Relaxed surfaces of ZrPt (Cmcm)

Miller indices refer to the conventional cell with roughly a = 3.4 Å, b = 10.3 Å, c = 4.3 Å. A slab's termination, or an adsorbate's site, needn't be the most stable one. Unless it was free, the lattice is the bulk crystal's, which may come from another functional.

A (111) slab (8 Pt and 8 Zr atoms), relaxed in r2SCAN:
16
Lattice="5.476 0 0 -1.0814 5.3843 0 0 0 23.6097" pbc="T T F"
Pt 1.427 0.026 7.675
Zr 1.377 2.813 7.691
Zr 4.062 0.553 8.224
Pt 3.988 3.287 8.315
Pt 0.405 2.029 10.056
Zr 0.328 4.803 10.247
Zr 3.013 2.56 10.777
Pt 2.978 5.363 10.877
Pt -0.747 3.986 12.733
Zr 0.301 1.405 12.833
Zr 1.904 4.546 13.363
Pt 2.909 1.936 13.554
Pt 4.801 0.678 15.294
Zr 4.728 3.411 15.386
Zr 1.936 1.152 15.919
Pt 1.886 3.939 15.934

A (111) slab with F added as an adsorbate (1 F, 16 Pt and 16 Zr atoms), relaxed in r2SCAN with the first 16 atoms held:
33
Lattice="4.3947 5.3843 0 -6.5574 5.3843 0 0 0 23.6097" pbc="T T F"
Zr 1.377 2.813 6.441
Pt -5.13 5.41 6.425
Pt 0.346 5.41 6.425
Zr 0.296 8.197 6.441
Zr -2.496 5.938 6.974
Zr 2.98 5.938 6.974
Pt -1.488 3.287 7.065
Pt -2.569 8.671 7.065
Pt 0.405 2.029 8.806
Pt -0.677 7.413 8.806
Zr -5.148 4.803 8.997
Zr 0.328 4.803 8.997
Zr -2.463 2.56 9.527
Zr -3.545 7.945 9.527
Pt -2.498 5.363 9.627
Pt 2.978 5.363 9.627
Pt -0.754 3.995 11.477
Pt -1.812 9.399 11.482
Zr 0.317 1.406 11.611
Zr -0.793 6.806 11.576
Zr -3.579 4.584 12.132
Zr 1.895 4.572 12.087
Pt 1.814 7.332 12.308
Pt -3.649 7.364 12.313
Pt -1.781 6.066 14.03
Pt -0.695 0.69 14.059
Zr -0.766 3.407 14.111
Zr -1.843 8.81 14.111
Pt 1.866 3.944 14.609
Pt -3.592 3.929 14.672
Zr 0.824 6.541 14.655
Zr -4.655 6.531 14.94
F -4.594 6.681 16.842

A (111) slab with F added as an adsorbate (1 F, 16 Pt and 16 Zr atoms), relaxed in r2SCAN with the first 16 atoms held:
33
Lattice="4.3947 5.3843 0 -6.5574 5.3843 0 0 0 23.6097" pbc="T T F"
Zr 1.377 2.813 6.441
Pt -5.13 5.41 6.425
Pt 0.346 5.41 6.425
Zr 0.296 8.197 6.441
Zr -2.496 5.938 6.974
Zr 2.98 5.938 6.974
Pt -1.488 3.287 7.065
Pt -2.569 8.671 7.065
Pt 0.405 2.029 8.806
Pt -0.677 7.413 8.806
Zr -5.148 4.803 8.997
Zr 0.328 4.803 8.997
Zr -2.463 2.56 9.527
Zr -3.545 7.945 9.527
Pt -2.498 5.363 9.627
Pt 2.978 5.363 9.627
Pt -0.757 3.988 11.485
Zr -0.785 6.831 11.54
Pt -1.85 9.378 11.536
Zr 0.303 1.402 11.588
Zr -3.59 4.515 12.126
Zr 1.893 4.516 12.131
Pt -3.657 7.305 12.309
Pt 1.841 7.294 12.26
Pt -1.734 5.934 13.886
Pt -0.653 0.632 14.025
Zr -0.79 3.354 14.144
Zr -1.907 8.75 14.277
Zr 0.794 6.55 14.589
Pt -3.659 3.944 14.712
Pt 1.728 4.095 14.726
Zr -4.565 6.537 14.7
F -3.177 7.808 15.826
